Relaxed crystal structures

Fe4Ti3O12 (P1), relaxed in r2SCAN+U:
{"group": "P1", "cell": {"a": 6.136, "b": 6.531, "c": 7.048, "alpha": 89.07, "beta": 64.31, "gamma": 62.26}, "sites": [["Fe", "1a", 0, 0, 0], ["Fe", "1a", 0.041, 0.4745, 0.926], ["Fe", "1a", 0.4999, 0.9997, 0.9993], ["Fe", "1a", 0.5499, 0.4719, 0.919], ["Ti", "1a", 0.0077, 0.9926, 0.5013], ["Ti", "1a", 0.0605, 0.4571, 0.4234], ["Ti", "1a", 0.5178, 0.9989, 0.4971], ["O", "1a", 0.1813, 0.9652, 0.6807], ["O", "1a", 0.1831, 0.6744, 0.392], ["O", "1a", 0.2204, 0.3662, 0.6306], ["O", "1a", 0.2812, 0.3651, 0.0573], ["O", "1a", 0.2994, 0.0923, 0.3188], ["O", "1a", 0.3643, 0.8072, 0.9776], ["O", "1a", 0.651, 0.0139, 0.6997], ["O", "1a", 0.7529, 0.6781, 0.3936], ["O", "1a", 0.7913, 0.365, 0.6256], ["O", "1a", 0.802, 0.3481, 0.027], ["O", "1a", 0.8154, 0.0619, 0.3164], ["O", "1a", 0.8544, 0.8096, 0.9797]]}

Ga4Ti3O12 (P1), no spin, relaxed in r2SCAN+U:
{"group": "P1", "cell": {"a": 6.153, "b": 6.387, "c": 7.082, "alpha": 88.53, "beta": 64.12, "gamma": 61.24}, "sites": [["Ga", "1a", 0, 0, 0], ["Ga", "1a", 0.0462, 0.4743, 0.9216], ["Ga", "1a", 0.5026, 1.0003, 0.9952], ["Ga", "1a", 0.5564, 0.4747, 0.9208], ["Ti", "1a", 0.0216, 0.9814, 0.5027], ["Ti", "1a", 0.0508, 0.4587, 0.4313], ["Ti", "1a", 0.5317, 0.9997, 0.4893], ["O", "1a", 0.1819, 0.9502, 0.6797], ["O", "1a", 0.2035, 0.6579, 0.3724], ["O", "1a", 0.2245, 0.3599, 0.6319], ["O", "1a", 0.3042, 0.3585, 0.0309], ["O", "1a", 0.2985, 0.0949, 0.3113], ["O", "1a", 0.3566, 0.812, 0.9805], ["O", "1a", 0.6723, -0.0214, 0.6902], ["O", "1a", 0.7627, 0.6636, 0.3757], ["O", "1a", 0.7861, 0.3607, 0.6312], ["O", "1a", 0.8106, 0.348, 0.0286], ["O", "1a", 0.8114, 0.0633, 0.314], ["O", "1a", 0.8496, 0.8109, 0.984]]}

TiTcO4 (P1), relaxed in r2SCAN+U:
{"group": "P1", "cell": {"a": 6.904, "b": 6.917, "c": 6.953, "alpha": 119.79, "beta": 90.07, "gamma": 119.74}, "sites": [["Ti", "1a", 0, 0, 0], ["Ti", "1a", 0.0084, 0.4883, 0.0017], ["Ti", "1a", 0.4654, 0.4202, 0.9692], ["Ti", "1a", 0.5007, 0.9337, 0.007], ["Tc", "1a", 0.0256, 0.9704, 0.4803], ["Tc", "1a", 0.0271, 0.4769, 0.4911], ["Tc", "1a", 0.5338, 0.9837, 0.5003], ["Tc", "1a", 0.5379, 0.4903, 0.493], ["O", "1a", 0.0481, 0.8291, 0.1574], ["O", "1a", 0.0632, 0.1761, 0.8349], ["O", "1a", 0.1906, 0.6209, 0.8129], ["O", "1a", 0.1947, 0.8117, 0.4924], ["O", "1a", 0.2086, 0.3325, 0.3203], ["O", "1a", 0.355, 0.1202, 0.9783], ["O", "1a", 0.3597, 0.3123, 0.6523], ["O", "1a", 0.3681, 0.6674, 0.1568], ["O", "1a", 0.5297, 0.1508, 0.3299], ["O", "1a", 0.552, 0.8307, 0.6733], ["O", "1a", 0.6908, 0.798, 0.9963], ["O", "1a", 0.6966, 0.6276, 0.3078], ["O", "1a", 0.7001, 0.3277, 0.8275], ["O", "1a", 0.8586, 0.1366, 0.4764], ["O", "1a", 0.8631, 0.2849, 0.1407], ["O", "1a", 0.8698, 0.6598, 0.6715]]}

TiRuO4 (Pmn21), relaxed in r2SCAN+U:
{"group": "Pmn2_1", "cell": {"a": 3.046, "b": 9.11, "c": 4.56}, "sites": [["Ru", "2a", 0, 0.8773, 0], ["Ti", "2a", 0, 0.3752, -0.0026], ["O", "2a", 0, 0.0256, 0.3016], ["O", "2a", 0, 0.5289, 0.3069], ["O", "2a", 0, 0.7237, 0.6936], ["O", "2a", 0, 0.2225, 0.6956]]}

Ti2RuO6 (Pmn21), relaxed in r2SCAN+U:
{"group": "Pmn2_1", "cell": {"a": 3.018, "b": 13.709, "c": 4.575}, "sites": [["Ru", "2a", 0, 0.9183, 0], ["Ti", "2a", 0, 0.2502, 0.9985], ["Ti", "2a", 0, 0.5831, -0.0009], ["O", "2a", 0, 0.0168, 0.2996], ["O", "2a", 0, 0.3518, 0.3089], ["O", "2a", 0, 0.6856, 0.3072], ["O", "2a", 0, 0.8161, 0.693], ["O", "2a", 0, 0.1488, 0.6952], ["O", "2a", 0, 0.4816, 0.6993]]}

Ti2RuO6 (Cmmm), relaxed in r2SCAN+U:
{"group": "Cmmm", "cell": {"a": 19.532, "b": 6.474, "c": 2.994}, "sites": [["Ru", "2a", 0, 0, 0], ["Ru", "2c", 0.5, 0, 0.5], ["Ti", "4g", 0.3335, 0, 0], ["Ti", "4h", 0.1674, 0, 0.5], ["O", "4g", 0.1006, 0, 0], ["O", "4g", 0.2301, 0, 0], ["O", "4g", 0.4325, 0, 0], ["O", "4j", 0, 0.1997, 0.5], ["O", "8q", 0.1674, 0.305, 0.5]]}

Ti3RuO8 (Cm), relaxed in r2SCAN+U:
{"group": "Cm", "cell": {"a": 9.21, "b": 5.942, "c": 13.83, "beta": 89.91}, "sites": [["Ru", "2a", 0, 0, 0.9183], ["Ti", "2a", 0.5147, 0, 0.9103], ["Ru", "4b", 0.2576, 0.2426, 0.0811], ["Ti", "2a", 0.0057, 0, 0.2518], ["Ti", "2a", 0.5135, 0, 0.2482], ["Ti", "4b", 0.2583, 0.2473, 0.7473], ["Ti", "2a", 0.007, 0, 0.5807], ["Ti", "2a", 0.5102, 0, 0.5821], ["Ti", "4b", 0.2594, 0.2489, 0.4156], ["O", "2a", 0.1482, 0, 0.0136], ["O", "2a", 0.6597, 0, 0.0173], ["O", "4b", 0.4047, 0.2416, 0.9815], ["O", "2a", 0.1608, 0, 0.3519], ["O", "2a", 0.6632, 0, 0.3512], ["O", "4b", 0.4121, 0.2498, 0.6472], ["O", "2a", 0.1612, 0, 0.6836], ["O", "2a", 0.6624, 0, 0.6831], ["O", "4b", 0.4111, 0.2495, 0.3147], ["O", "2a", 0.3546, 0, 0.8134], ["O", "2a", 0.855, 0, 0.8142], ["O", "4b", 0.605, 0.2554, 0.1851], ["O", "2a", 0.362, 0, 0.1514], ["O", "2a", 0.8527, 0, 0.1458], ["O", "4b", 0.6062, 0.245, 0.8488], ["O", "2a", 0.3571, 0, 0.4809], ["O", "2a", 0.857, 0, 0.4813], ["O", "4b", 0.6069, 0.2501, 0.5173]]}

Ti2OsO6 (Pmn21), relaxed in r2SCAN+U:
{"group": "Pmn2_1", "cell": {"a": 2.988, "b": 13.846, "c": 4.61}, "sites": [["Os", "2a", 0, 0.9165, 0], ["Ti", "2a", 0, 0.2531, 1.0054], ["Ti", "2a", 0, 0.5824, 1.0064], ["O", "2a", 0, 0.0165, 0.2973], ["O", "2a", 0, 0.3528, 0.3153], ["O", "2a", 0, 0.6837, 0.3132], ["O", "2a", 0, 0.8136, 0.6988], ["O", "2a", 0, 0.1511, 0.7023], ["O", "2a", 0, 0.4821, 0.7041]]}

Ti2RuO6 (Pmn21), relaxed in r2SCANh:
{"group": "Pmn2_1", "cell": {"a": 3.007, "b": 13.663, "c": 4.556}, "sites": [["Ru", "2a", 0, 0.9172, 0], ["Ti", "2a", 0, 0.2503, 0.9974], ["Ti", "2a", 0, 0.5829, 0.9976], ["O", "2a", 0, 0.0168, 0.3038], ["O", "2a", 0, 0.3521, 0.3113], ["O", "2a", 0, 0.6854, 0.3095], ["O", "2a", 0, 0.8155, 0.6956], ["O", "2a", 0, 0.1491, 0.6986], ["O", "2a", 0, 0.4817, 0.7017]]}

TiRu2O6 (Pnnm), relaxed in r2SCAN+U:
{"group": "Pnnm", "cell": {"a": 13.602, "b": 4.544, "c": 3.079}, "sites": [["Ti", "2a", 0, 0, 0], ["Ru", "4g", 0.3321, 0.0002, 0], ["O", "4g", 0.1019, 0.3069, 0], ["O", "4g", 0.4348, 0.3085, 0], ["O", "4g", 0.7673, 0.306, 0]]}
